Relaxed structures: KReF6

In KReF6, a fraction x of the F atoms was replaced by Cl. Every composition used one cell of 8 atoms with 6 of these sites, and the atoms and the lattice relaxed.

KReF6 (Fm-3m), spin-polarized, relaxed in r2SCAN (VASP):
{"group": "Fm-3m", "cell": {"a": 9.036}, "sites": [["F", "24e", 0, 0, 0.2893], ["K", "4a", 0, 0, 0], ["Re", "4b", 0, 0, 0.5]]}

KReClF5 (I4mm), spin-polarized, relaxed in PBEsol (GPAW):
{"group": "I4mm", "cell": {"a": 6.276, "c": 10.031}, "sites": [["Cl", "2a", 0, 0, 0.7185], ["F", "2a", 0, 0, 0.2995], ["F", "8c", 0.2121, 0.2121, 0.4863], ["K", "2a", 0, 0, 0.0453], ["Re", "2a", 0, 0, 0.4913]]}

KReCl4F2 (I4/mmm), spin-polarized, unstable to distortion according to a learned potential, relaxed in PBEsol (GPAW):
{"group": "I4/mmm", "cell": {"a": 7.699, "c": 8.906}, "sites": [["Cl", "8h", 0.211, 0.211, 0.5], ["F", "4e", 0, 0, 0.2876], ["K", "2a", 0, 0, 0], ["Re", "2b", 0, 0, 0.5]]}

KReCl5F (I4mm), spin-polarized, unstable to distortion according to a learned potential, relaxed in PBEsol (GPAW):
{"group": "I4mm", "cell": {"a": 6.849, "c": 12.273}, "sites": [["Cl", "2a", 0, 0, 0.6683], ["Cl", "8c", 0.2375, 0.2375, 0.474], ["F", "2a", 0, 0, 0.3265], ["K", "2a", 0, 0, 0.1246], ["Re", "2a", 0, 0, 0.4844]]}

KReCl6 (Fm-3m), spin-polarized, unstable to distortion according to a learned potential, relaxed in PBEsol (GPAW):
{"group": "Fm-3m", "cell": {"a": 10.785}, "sites": [["Cl", "24e", 0, 0, 0.2865], ["K", "4a", 0, 0, 0], ["Re", "4b", 0, 0, 0.5]]}
